Relaxed structures: P-3m1 TiTe2(0001) on Pnma NiSi(011)

8 cells of TiTe2(0001) on 3 of NiSi(011), with [1-100] along [01-1]; the film is strained by +1.3% and −1.0% in the plane and +0.1% along its normal. The learned potential PET-MAD placed the film on the substrate, for up to three pairs of terminations. DFT then relaxed up to 6 Å on each side of the interface, with the rest of the substrate held and the rest of the film rigid, and the same atoms of each slab alone.

The interface (60 Ni, 60 Si, 32 Te and 16 Ti atoms), relaxed in r2SCAN+rVV10:
168
Lattice="0 6.486 0 -15.3269 0 0 0 0 38.4" pbc="T T F"
Si -14.452 1.439 6.568
Si -9.343 1.439 6.568
Si -4.234 1.439 6.568
Si -13.646 4.678 6.559
Si -8.537 4.678 6.559
Si -3.428 4.678 6.559
Ni -12.773 0.145 7.291
Ni -7.664 0.145 7.291
Ni -2.555 0.145 7.291
Ni -10.219 3.39 7.29
Ni -5.11 3.39 7.29
Ni -0.001 3.39 7.29
Ni -12.841 2.756 7.537
Ni -7.732 2.756 7.537
Ni -2.623 2.756 7.537
Ni -15.257 5.998 7.53
Ni -10.148 5.998 7.53
Ni -5.039 5.998 7.53
Si -11.15 1.446 8.213
Si -6.041 1.446 8.213
Si -0.932 1.446 8.213
Si -11.84 4.692 8.21
Si -6.731 4.692 8.21
Si -1.622 4.692 8.21
Si -14.39 2.918 9.275
Si -9.281 2.918 9.275
Si -4.172 2.918 9.275
Si -13.709 6.159 9.274
Si -8.6 6.159 9.274
Si -3.491 6.159 9.274
Ni -12.72 1.607 10.008
Ni -7.611 1.607 10.008
Ni -2.502 1.607 10.008
Ni -10.27 4.851 10.009
Ni -5.161 4.851 10.009
Ni -0.052 4.851 10.009
Ni -15.3 1.036 10.335
Ni -10.191 1.036 10.335
Ni -5.082 1.036 10.335
Ni -12.798 4.28 10.339
Ni -7.689 4.28 10.339
Ni -2.58 4.28 10.339
Si -11.139 2.966 11.12
Si -6.03 2.966 11.12
Si -0.921 2.966 11.12
Si -11.85 6.21 11.118
Si -6.741 6.21 11.118
Si -1.632 6.21 11.118
Si -13.687 1.331 12.061
Si -8.578 1.331 12.061
Si -3.469 1.331 12.061
Si -14.413 4.574 12.061
Si -9.304 4.574 12.061
Si -4.195 4.574 12.061
Ni -10.259 0.033 12.838
Ni -5.15 0.033 12.838
Ni -0.041 0.033 12.838
Ni -12.731 3.276 12.838
Ni -7.622 3.276 12.838
Ni -2.513 3.276 12.838
Ni -15.286 2.69 13.188
Ni -10.177 2.69 13.188
Ni -5.068 2.69 13.188
Ni -12.813 5.933 13.188
Ni -7.704 5.933 13.188
Ni -2.595 5.933 13.188
Si -11.858 1.392 13.964
Si -6.749 1.392 13.964
Si -1.64 1.392 13.964
Si -11.132 4.635 13.964
Si -6.023 4.635 13.964
Si -0.914 4.635 13.964
Si -13.691 3.014 14.911
Si -8.578 3.017 14.94
Si -3.484 3.018 14.908
Si -14.398 6.261 14.908
Si -9.303 6.26 14.94
Si -4.191 6.257 14.91
Ni -5.154 1.717 15.691
Ni -0.032 1.702 15.687
Ni -2.522 4.946 15.686
Ni -12.728 4.96 15.691
Ni -10.231 1.704 15.788
Ni -7.65 4.947 15.788
Ni -12.81 1.124 16.031
Ni -7.717 1.122 16.038
Ni -2.6 1.124 16.013
Ni -15.281 4.367 16.013
Ni -10.164 4.366 16.038
Ni -5.071 4.367 16.031
Si -11.851 3.072 16.732
Si -1.616 3.055 16.739
Si -6.031 6.315 16.732
Si -0.939 6.298 16.74
Si -6.746 3.05 16.826
Si -11.135 6.294 16.825
Si -14.444 1.311 17.811
Si -4.149 1.328 17.771
Si -13.733 4.571 17.771
Si -3.437 4.555 17.811
Si -9.269 1.308 17.936
Si -8.612 4.551 17.937
Ni -12.737 0.013 18.501
Ni -7.531 0.003 18.507
Ni -2.465 0.022 18.517
Ni -10.35 3.246 18.506
Ni -5.144 3.257 18.502
Ni -0.09 3.265 18.517
Ni -12.838 2.625 18.67
Ni -2.546 2.627 18.724
Ni -5.043 5.868 18.67
Ni -0.009 5.87 18.725
Ni -7.614 2.611 18.901
Ni -10.267 5.854 18.901
Si -5.845 1.317 19.533
Si -0.886 1.347 19.54
Si -11.21 1.357 19.534
Si -12.036 4.559 19.532
Si -6.671 4.6 19.535
Si -1.669 4.59 19.54
Te -4.309 1.633 21.888
Te -8.016 1.746 21.943
Te -13.581 4.876 21.888
Te -9.874 4.989 21.943
Te -0.309 1.635 22.038
Te -2.252 4.878 22.037
Te -11.691 1.654 22.076
Te -6.199 4.898 22.077
Ti -2.395 2.627 23.644
Ti -0.166 5.869 23.644
Ti -6.155 2.693 23.723
Ti -13.608 2.779 23.681
Ti -9.802 2.874 23.723
Ti -11.735 5.936 23.723
Ti -4.28 6.022 23.681
Ti -8.089 6.117 23.723
Te -2.211 0.468 25.252
Te -13.716 0.566 25.32
Te -0.351 3.711 25.253
Te -4.174 3.81 25.32
Te -9.924 0.638 25.419
Te -6.098 0.56 25.412
Te -11.791 3.803 25.413
Te -7.966 3.881 25.418
Te -11.821 1.621 28.585
Te -7.99 1.621 28.585
Te -4.158 1.621 28.585
Te -0.326 1.621 28.585
Te -13.737 4.864 28.585
Te -9.905 4.864 28.585
Te -6.074 4.864 28.585
Te -2.242 4.864 28.585
Ti -13.74 2.678 30.287
Ti -9.908 2.678 30.287
Ti -6.076 2.678 30.287
Ti -2.244 2.678 30.287
Ti -11.824 5.921 30.287
Ti -7.992 5.921 30.287
Ti -4.16 5.921 30.287
Ti -0.329 5.921 30.287
Te -13.736 0.513 31.997
Te -9.904 0.513 31.997
Te -6.073 0.513 31.997
Te -2.241 0.513 31.997
Te -11.82 3.756 31.997
Te -7.989 3.756 31.997
Te -4.157 3.756 31.997
Te -0.325 3.756 31.997

The strained slab of P-3m1 TiTe2(0001) alone (32 Te and 16 Ti atoms), relaxed in r2SCAN+rVV10:
48
Lattice="0 6.486 0 -15.3269 0 0 0 0 23.04" pbc="T T F"
Te -11.825 1.674 6.495
Te -7.992 1.671 6.494
Te -4.163 1.669 6.494
Te -0.332 1.672 6.495
Te -13.743 4.917 6.495
Te -9.909 4.916 6.495
Te -6.079 4.913 6.494
Te -2.249 4.913 6.495
Ti -13.744 2.737 8.204
Ti -9.909 2.737 8.204
Ti -6.078 2.735 8.206
Ti -2.25 2.736 8.206
Ti -11.823 5.981 8.204
Ti -7.992 5.979 8.205
Ti -4.163 5.979 8.205
Ti -0.331 5.98 8.204
Te -13.743 0.56 9.891
Te -9.908 0.56 9.892
Te -6.078 0.559 9.895
Te -2.249 0.559 9.894
Te -11.824 3.803 9.891
Te -7.992 3.803 9.894
Te -4.163 3.802 9.895
Te -0.332 3.802 9.892
Te -11.82 1.622 13.097
Te -7.988 1.622 13.097
Te -4.156 1.622 13.097
Te -0.325 1.622 13.097
Te -13.736 4.865 13.097
Te -9.904 4.865 13.097
Te -6.072 4.865 13.097
Te -2.24 4.865 13.097
Ti -13.738 2.68 14.8
Ti -9.906 2.68 14.8
Ti -6.075 2.68 14.8
Ti -2.243 2.68 14.8
Ti -11.822 5.923 14.8
Ti -7.99 5.923 14.8
Ti -4.159 5.923 14.8
Ti -0.327 5.923 14.8
Te -13.735 0.515 16.51
Te -9.903 0.515 16.51
Te -6.071 0.515 16.51
Te -2.239 0.515 16.51
Te -11.819 3.758 16.51
Te -7.987 3.758 16.51
Te -4.155 3.758 16.51
Te -0.324 3.758 16.51
